Relaxed surfaces of VTa3C4 (Pm-3m)

Miller indices refer to the conventional cell with roughly a = 4.4 Å. A slab's termination, or an adsorbate's site, needn't be the most stable one. Unless it was free, the lattice is the bulk crystal's, which may come from another functional.

A (100) slab (12 C, 9 Ta and 3 V atoms), relaxed in PBEsol with the first 8 atoms held:
24
Lattice="4.3802 0 0 0 4.3802 0 0 0 25.8504" pbc="T T F"
V 0 0 11.83
C 2.19 0 11.83
C 0 2.19 11.83
Ta 2.19 2.19 11.83
C 0 0 14.02
Ta 2.19 0 14.02
Ta 0 2.19 14.02
C 2.19 2.19 14.02
C 2.19 0 7.416
C 0 2.19 7.416
Ta 2.19 2.19 7.554
V 0 0 7.663
C 2.19 2.19 9.62
C 0 0 9.653
Ta 2.19 0 9.675
Ta 0 2.19 9.675
V 0 0 16.139
C 2.19 0 16.228
C 0 2.19 16.228
Ta 2.19 2.19 16.178
Ta 2.19 0 18.271
Ta 0 2.19 18.271
C 0 0 18.475
C 2.19 2.19 18.455
